Relaxed structures: amorphous In79Zn15Mg6 oxide

A learned potential made each cell by melting and quenching, and DFT then relaxed it at 0 K.

A cell of the glass, with its volume free (In32Mg3O57Zn6), relaxed in r2SCAN+rVV10:
98
Lattice="10.907 0 0 0 10.907 0 0 0 10.907" pbc="T T T"
In 0.675 3.035 0.08
In 4.003 1.137 0.234
O 1.952 1.264 0.472
In 6.156 4.663 0.72
In 9.346 9.364 0.748
O 2.289 4.294 0.78
O 1.857 7.484 0.933
O 10.444 4.716 1.002
O 7.621 3.194 1.136
O 10.129 1.928 1.27
O 9.583 7.315 1.302
O 0.4 10.038 1.359
O 4.716 0.009 1.718
In 5.636 9.02 1.66
In 0.911 5.979 2.028
O 6.124 6.846 2.009
O 7.688 9.166 2.297
In 9.275 3.598 2.405
In 2.032 8.965 2.434
In 0.587 0.913 2.55
In 3.257 3.705 2.61
O 5.24 4.407 2.558
In 8.069 6.958 2.696
O 4.019 8.388 3.007
O 1.525 2.717 3.09
O 2.709 5.639 3.266
Mg 4.105 0.587 3.46
O 8.021 4.926 3.582
O 2.278 10.749 3.551
In 4.751 6.382 3.664
O 0.826 7.836 3.678
O 10.903 5.188 3.95
O 9.824 2.502 4.03
O 4.324 2.423 4.082
O 10.51 10.702 4.111
Zn 7.188 9.219 4.187
In 6.337 3.647 4.263
O 5.446 10.493 4.405
O 8.788 7.544 4.588
Zn 10.24 8.79 4.638
Mg 9.056 0.957 4.824
In 0.616 3.338 4.902
In 1.621 6.409 5.009
O 6.062 7.741 4.955
In 4.291 8.954 5.207
O 4.98 4.825 5.298
In 9.318 5.636 5.349
O 7.329 2.193 5.361
O 7.999 10.334 5.466
O 3.476 7.089 5.627
In 1.188 10.744 5.564
O 1.719 1.849 5.989
In 3.601 3.014 6.02
In 6.251 0.461 6.116
O 2.128 4.584 6.096
O 2.808 9.789 6.324
O 0.047 6.626 6.467
O 10.7 9.395 6.541
O 7.953 4.816 6.638
O 9.857 1.185 6.704
O 10.503 3.77 6.801
Mg 6.77 8.039 6.811
O 4.579 1.422 6.976
In 8.552 2.803 7.146
In 4.33 5.861 7.069
Zn 9.024 10.402 7.174
O 5.496 9.551 7.303
In 0.581 2.033 7.854
In 0.819 5.201 7.882
O 7.336 0.852 7.951
O 4.385 3.927 7.953
O 6.063 6.61 7.962
O 8.181 8.769 8.013
In 10.232 8.029 8.081
In 3.639 10.518 8.066
O 1.762 0.502 8.523
Zn 7.519 5.24 8.453
In 5.661 2.347 8.633
O 2.691 6.2 8.602
O 7.503 3.274 8.982
O 10.222 6.169 9.029
O 1.566 3.588 9.054
In 6.768 10.081 9.19
O 5.014 0.507 9.485
O 10.201 2.254 9.497
In 3.369 4.386 9.821
O 10.437 9.24 9.778
O 2.959 9.416 9.837
Zn 6.129 7.051 9.873
In 3.155 7.451 10.254
In 1.149 10.436 10.254
O 7.519 5.773 10.372
O 5.766 8.765 10.5
In 8.506 1.926 10.612
O 4.856 3.041 10.648
O 4.613 5.94 10.616
O 8.058 10.798 10.736
Zn 9.452 6.005 10.753

A cell of the glass, with its volume free (In34Mg2O59Zn6), relaxed in r2SCAN+rVV10:
101
Lattice="11.0552 0 0 0 11.0552 0 0 0 11.0552" pbc="T T T"
In 3.888 4.478 0.114
In 1.138 6.621 0.097
In 9.531 8.485 0.131
O 1.571 4.264 0.294
In 4.926 7.836 0.311
O 0.555 8.732 0.352
O 7.304 8.222 0.537
In 6.983 10.345 0.534
In 3.87 0.693 0.582
O 3.161 6.64 0.567
O 9.206 10.484 0.574
O 1.8 1.196 1.047
In 8.366 2.891 1.05
O 5.019 9.846 0.957
O 7.351 1.038 1.529
O 10.034 3.866 1.92
In 0.966 3.272 2.061
O 7.69 5.857 2.051
O 4.204 4.5 2.188
O 0.841 6.693 2.222
O 9.509 8.07 2.317
O 2.367 9.597 2.285
In 9.87 5.878 2.355
O 5.144 7.414 2.481
In 8.988 11.051 2.639
O 4.214 0.688 2.677
In 2.995 6.183 2.708
O 7.063 3.133 2.778
In 7.389 7.867 2.82
In 0.511 8.734 2.788
Zn 5.968 1.422 2.903
Mg 2.104 0.425 2.959
In 6.036 4.945 2.952
In 4.284 9.444 2.983
O 10.994 10.725 3.117
O 7.26 9.933 3.208
O 1.686 4.683 3.587
O 1.239 2.046 3.662
O 9.102 1.306 4.263
O 9.81 5.713 4.396
O 2.629 7.204 4.43
In 7.696 2.713 4.839
O 2.497 0.04 4.902
In 11.017 0.818 4.93
O 6.213 1.102 4.882
O 6.486 4.605 4.916
In 0.664 6.37 4.922
O 7.255 7.578 4.888
O 4.751 9.241 4.945
O 0.277 8.454 4.982
In 2.039 3.335 5.145
In 6.728 9.747 5.31
In 4.261 0.792 5.757
In 8.161 5.902 5.778
Zn 3.915 7.629 5.825
Zn 1.818 9.522 5.781
O 3.858 2.945 5.977
O 0.591 2.239 6.307
O 8.734 3.808 6.276
Mg 5.311 4.253 6.441
O 1.092 4.932 6.354
O 0.235 10.608 6.627
O 4.161 5.976 6.848
In 10.093 8.949 6.809
O 8.125 9.612 6.798
Zn 10.569 3.716 6.851
O 9.814 6.891 6.883
O 5.56 10.584 7.111
O 2.806 8.617 7.15
O 6.847 5.216 7.488
O 3.226 0.738 7.698
Zn 1.283 0.981 7.663
O 5.887 2.65 7.787
Zn 6.74 0.837 7.888
In 2.335 5.309 7.966
O 8.524 1.554 8.081
In 3.946 9.833 8.341
In 7.875 3.527 8.398
In 3.923 2.529 8.601
O 1.876 3.201 8.565
In 5.455 6.225 8.599
In 7.425 8.901 8.641
O 10.047 4.142 8.716
In 10.002 6.235 8.819
O 3.999 4.7 9.087
O 1.031 6.462 9.097
O 5.326 8.293 9.137
O 9.591 9.266 9.096
O 7.977 6.947 9.156
O 0.43 0.742 9.388
In 9.359 0.399 9.592
O 7.121 10.759 9.579
In 0.371 2.973 9.979
O 3.141 10.382 10.181
O 7.612 3.961 10.48
O 4.369 2.43 10.675
O 5.578 5.939 10.754
O 9.838 2.027 10.926
In 1.205 10.599 10.919
In 7.644 5.971 10.983
O 9.908 6.358 11.044

A cell of the glass, with its volume free (In32Mg2O57Zn7), relaxed in r2SCAN+rVV10:
98
Lattice="10.9586 0 0 0 10.9586 0 0 0 10.9586" pbc="T T T"
O 5.251 9.053 0.228
In 9.532 9.184 0.174
In 9.245 3.129 0.332
O 0.153 10.556 0.296
O 3.291 2.8 0.509
O 3.748 5.693 0.583
O 8.175 10.488 0.815
Zn 5.532 4.641 0.936
O 8.684 5.164 0.905
O 3.09 0.046 1.178
O 6.192 1.11 1.369
In 0.941 7.436 1.407
In 4.398 7.563 1.428
In 1.208 1.05 1.464
In 2.343 4.344 1.526
O 0.549 5.386 1.521
Zn 4.432 1.774 1.77
In 7.942 6.843 2.014
O 9.962 8.045 2.026
O 5.935 6.266 2.129
O 9.05 2.904 2.344
In 6.802 10.252 2.287
O 5.505 3.452 2.468
Zn 9.975 4.635 2.604
O 2.623 7.871 2.576
O 1.402 2.781 2.671
O 5.092 9.173 2.863
Mg 7.218 2.559 3.041
In 3.044 9.967 3.074
O 1.054 10.577 3.109
O 3.177 4.994 3.37
O 7.649 8.537 3.398
O 3.749 1.164 3.558
O 8.957 5.921 3.697
O 6.946 0.754 3.933
In 5.311 4.917 3.937
Zn 2.375 6.544 4.195
In 9.673 7.976 4.194
In 2.678 2.986 4.32
O 0.609 7.151 4.586
In 5.866 8.31 4.714
O 7.013 3.699 4.784
In 5.073 0.34 4.863
In 0.41 0.115 4.977
O 3.935 9.463 5.067
O 6.212 6.377 5.173
O 9.866 1.537 5.278
O 4.28 3.746 5.439
O 9.707 9.735 5.41
In 8.237 0.348 5.564
O 1.659 1.747 5.614
In 8.087 5.383 5.64
O 1.474 4.425 5.901
O 3.336 6.712 5.944
O 6.535 9.947 5.935
Mg 0.112 2.905 6.034
O 9.245 7.15 6.31
O 9.803 4.355 6.4
In 0.194 6.056 6.353
In 5.955 3.054 6.537
O 1.542 10.183 6.51
O 4.567 1.185 6.693
In 2.853 8.573 6.679
In 3.211 4.863 6.997
O 7.364 1.551 7.141
Zn 10.003 8.8 7.136
In 2.488 0.894 7.357
O 7.389 4.494 7.547
O 0.899 7.74 7.492
In 5.745 10.757 7.759
In 8.848 3.034 7.935
O 10.841 2.185 7.97
O 4.802 4.02 8.039
O 4.178 9.344 8.238
O 2.614 2.603 8.491
O 2.083 5.357 8.793
O 10.089 9.72 8.845
Zn 6.212 5.046 8.96
O 7.193 10.013 9.012
In 0.986 3.624 9.245
O 5.223 6.643 9.183
O 1.895 10.833 9.181
In 1.068 8.84 9.258
O 9.902 4.35 9.428
In 10.731 0.711 9.492
O 5.042 0.807 9.583
In 6.316 8.271 9.604
In 4.339 2.793 9.688
O 8.677 1.783 9.786
Zn 3.325 6.47 9.779
In 9.418 6.136 10.211
In 3.644 10.173 10.294
O 6.201 3.689 10.384
In 7.012 0.69 10.458
O 10.859 7.557 10.48
O 2.557 8.164 10.622
O 8.005 7.601 10.731
O 0.323 2.401 10.889

A cell of the glass, with its volume free (In32Mg3O57Zn6), relaxed in r2SCAN+rVV10:
98
Lattice="10.9899 0 0 0 10.9899 0 0 0 10.9899" pbc="T T T"
In 6.797 6.117 0.044
O 0.586 10.489 0.149
In 6.746 1.259 0.231
O 8.467 10.836 0.181
In 1.71 1.417 0.425
In 1.615 8.703 0.442
In 10.273 3.648 0.579
In 4.358 3.945 0.559
O 8.113 7.652 0.716
O 9.399 5.401 1.417
In 9.933 10.086 1.435
O 10.757 8.113 1.481
In 4.398 9.622 1.545
O 3.203 0.522 1.741
O 0.936 2.973 1.738
O 6.259 4.933 1.725
O 9.107 2.568 1.978
O 6.394 2.015 2.072
O 5.476 7.951 2.194
O 2.484 8.933 2.439
O 3.869 3.501 2.485
O 2.546 5.98 2.685
In 4.67 6.1 2.702
In 9.15 7.102 2.687
In 7.525 3.644 2.767
O 0.011 0.092 2.874
In 4.602 1.58 2.964
O 8.683 9.368 3.096
In 2.009 4.044 3.335
In 10.66 2.123 3.412
O 5.289 10.512 3.389
In 2.04 10.723 3.541
In 6.681 8.859 3.71
In 1.565 7.493 3.786
O 7.505 6.91 3.921
O 1.923 1.8 3.986
O 10.608 6.914 4.132
O 0.077 3.952 4.31
O 4.957 5.402 4.592
In 10.018 10.046 4.634
O 7.451 3.757 4.844
O 1.015 9.375 4.832
O 4.779 1.881 5.022
O 9.94 1.079 5.087
O 2.529 4.177 5.518
In 6.821 5.684 5.45
O 2.683 7.309 5.543
O 3.142 10.834 5.594
O 6.248 9.124 5.743
In 2.843 2.026 5.804
In 5.258 10.911 5.833
Zn 9.854 7.052 5.859
Zn 6.13 2.872 5.981
O 9.294 8.909 6.17
In 0.541 4.142 6.333
In 3.749 5.703 6.347
O 7.111 1.16 6.431
In 2.438 9.104 6.556
In 9.055 1.731 6.768
O 8.226 6.435 6.818
O 0.032 6.005 7.142
O 5.563 6.351 7.116
O 9.737 3.556 7.299
O 1.797 2.499 7.518
In 6.79 8.013 7.46
O 5.16 3.47 7.568
O 4.853 0.528 7.965
O 3.994 8.827 7.971
O 0.968 9.005 8.028
O 10.155 0.443 8.111
In 9.888 9.327 8.089
Zn 6.762 0.416 8.24
O 2.776 5.893 8.316
Zn 1.141 7.118 8.308
In 9.273 5.375 8.352
O 7.708 9.713 8.486
Zn 0.906 1.165 8.648
In 3.786 2.341 8.788
Mg 6.584 3.448 8.972
O 9.49 7.54 9.133
O 7.69 1.789 9.324
In 4.121 7.228 9.349
Mg 4.002 10.282 9.332
O 6.229 7.619 9.543
O 2.613 0.725 9.579
O 7.701 4.847 9.656
Mg 1.741 5.017 9.821
Zn 9.42 1.02 9.883
O 10.72 4.889 9.926
O 10.943 2.059 10.299
O 5.371 2.645 10.32
O 1.308 6.946 10.345
O 2.688 3.408 10.375
In 7.29 9.15 10.499
O 3.544 8.873 10.712
In 10.183 6.764 10.917
O 5.656 10.479 10.904
O 4.596 5.912 10.954

A cell of the glass, with its volume free (In34Mg2O59Zn6), relaxed in r2SCAN+rVV10:
101
Lattice="11.1102 0 0 0 11.1102 0 0 0 11.1102" pbc="T T T"
O 4.946 2.962 0.062
In 6.74 3.968 0.149
In 4.036 8.442 0.061
In 4.608 0.817 0.528
Zn 2.123 5.867 0.528
O 6.276 8.055 0.457
In 7.407 9.916 0.749
O 0.011 0.281 1.067
O 2.643 1.553 1.103
In 10.733 8.17 1.139
O 0.232 6.215 1.338
In 9.63 1.759 1.413
O 3.83 10.016 1.405
O 10.293 3.689 1.512
O 2.894 4.273 1.568
O 3.366 7.075 1.569
O 7.625 2.722 1.693
O 6.415 5.472 1.664
O 8.896 8.786 1.918
In 1.812 10.926 1.957
O 1.135 8.971 2.21
In 7.222 7.326 2.328
In 4.432 5.405 2.363
O 4.81 1.024 2.654
O 7.084 10.557 2.73
Zn 6.663 1.422 2.935
In 3.191 2.567 3.01
In 10.996 4.904 3.112
O 8.721 6.147 3.144
In 7.493 4.237 3.203
O 9.507 1.06 3.318
O 5.171 3.705 3.305
In 2.289 7.652 3.319
In 4.947 10.04 3.447
In 9.134 10.164 3.631
O 5.851 8.052 3.712
O 1.945 0.849 3.761
O 1.378 3.725 3.996
O 3.551 6.159 4.163
O 0.797 6.485 4.431
O 3.18 9.18 4.378
O 9.448 4.142 4.456
O 7.155 2.374 4.605
O 11.038 9.636 4.758
O 6.657 5.381 4.935
Zn 1.782 10.404 4.959
In 9.307 2.166 5.063
O 3.417 2.708 5.18
In 8.641 5.961 5.34
O 5.343 10.964 5.258
Mg 1.47 2.123 5.355
In 5.361 3.634 5.405
In 5.139 6.923 5.372
In 2.253 4.994 5.53
O 8.487 10.75 5.512
Mg 0.114 7.866 5.624
Zn 4.027 1.009 5.918
O 10.934 1.181 6
O 9.312 7.78 6.008
In 6.911 0.804 6.216
O 4.295 5.134 6.426
O 2.356 0.315 6.579
In 10.178 10.34 6.622
O 0.976 3.561 6.798
O 5.483 2.237 6.992
O 8.587 2.34 7.081
O 5.212 7.614 7.331
O 8.555 5.652 7.391
O 2.051 6.357 7.407
O 0.169 8.721 7.486
In 10.723 2.03 7.903
Zn 6.438 8.89 7.934
O 6.625 10.732 7.882
In 9.491 7.41 8.153
In 4.148 5.973 8.371
O 9.591 0.105 8.468
In 8.268 3.995 8.45
In 1.135 4.729 8.475
In 2.615 0.071 8.588
In 5.04 2.896 8.909
O 3.267 4.018 8.913
In 1.438 7.888 8.993
O 7.853 8.208 9.131
O 10.199 3.557 9.188
O 10.958 6.348 9.238
In 7.632 0.596 9.345
O 0.931 1.093 9.273
O 5.89 5.213 9.402
O 7.123 2.625 9.528
O 3.835 1.304 9.621
O 2.8 9.417 9.597
O 3.087 6.847 10.046
Zn 6.998 6.731 10.06
In 10.733 10.852 10.224
O 11.002 8.813 10.328
O 1.247 4.462 10.541
O 8.308 5.237 10.514
O 6.094 10.889 10.648
In 2.752 3.079 10.83
In 10.335 4.907 10.921
O 8.771 0.311 11.105

A cell of the glass, with its volume free (In32Mg3O57Zn6), relaxed in r2SCAN+rVV10:
98
Lattice="10.8331 0 0 0 10.8331 0 0 0 10.8331" pbc="T T T"
In 0.481 10.643 0.007
In 5.397 6.285 0.308
O 9.684 3.166 0.42
In 0.41 7.376 0.534
O 9.268 8.16 0.458
In 2.778 1.743 0.914
In 0.606 4.28 0.892
Zn 3.429 9.176 0.876
O 7.267 5.233 0.988
O 9.743 0.418 1.332
O 6.488 7.877 1.259
In 6.061 0.468 1.391
O 2.028 10.601 1.407
O 4.564 5.197 1.834
In 8.371 6.842 1.804
O 2.199 7.884 1.752
O 10.411 6.054 1.937
O 7.087 2.286 2.138
Zn 6.1 4.034 2.123
O 1.051 2.383 2.183
O 4.651 9.973 2.294
In 9.761 2.301 2.368
O 1.908 4.774 2.503
O 3.942 1.97 2.683
In 3.132 6.374 2.847
Mg 1.623 9.395 2.949
O 7.219 10.348 2.94
In 6.099 8.59 3.263
O 9.65 4.109 3.583
O 10.705 8.967 3.606
In 2.49 3.055 3.735
Mg 0.404 5.33 3.656
In 9.071 10.123 3.666
O 7.882 7.285 3.788
O 6.653 4.473 3.99
O 4.597 7.241 4.048
In 4.239 0.303 4.07
O 9.301 1.375 4.208
In 7.332 2.44 4.288
O 2.648 9.71 4.548
O 1.668 6.677 4.623
In 8.418 5.437 4.803
O 3.807 4.275 5.026
O 1.072 3.982 5.073
O 5.388 9.597 5.14
O 5.762 1.49 5.186
In 5.372 5.636 5.18
Zn 0.194 7.903 5.212
O 2.928 1.526 5.325
In 10.387 2.724 5.602
Mg 3.83 8.435 5.575
O 8.474 9.76 5.72
O 8.466 3.507 5.802
Zn 1.735 10.779 5.87
O 9.759 6.564 6.135
In 2.34 5.328 6.176
O 7.002 6.289 6.336
In 4.314 2.661 6.484
O 0.52 9.262 6.627
In 6.478 10.784 6.556
O 0.428 1.141 6.696
In 8.062 8.006 6.744
O 4.177 6.636 6.791
O 6.028 3.764 7.022
O 8.098 1.006 7.395
In 9.745 10.527 7.408
O 3.293 9.324 7.514
O 2.669 3.663 7.68
In 8.057 3.027 7.752
O 10.387 3.508 7.772
O 1.414 6.328 7.751
O 6.429 9.088 7.802
O 5.056 1.283 7.924
In 10.295 5.601 8.131
In 6.295 5.42 8.186
In 1.541 8.355 8.167
O 9.138 8.675 8.424
In 1.071 2.28 8.529
In 4.705 8.007 8.509
O 8.357 5.058 8.713
In 3.94 0.072 9.11
O 10.251 0.759 9.276
In 2.849 4.979 9.376
O 6.423 7.058 9.441
O 2.072 0.793 9.61
Zn 5.447 2.619 9.557
O 4.997 4.51 9.642
O 7.384 2.719 9.732
O 3.559 6.815 9.932
In 7.656 8.736 10.016
O 0.505 5.667 10.089
O 1.097 8.832 10.069
O 4.536 9.311 10.189
O 2.006 3.337 10.432
In 8.644 1.261 10.505
Zn 8.281 4.316 10.556
O 7.177 10.668 10.564
O 4.651 1.373 10.817
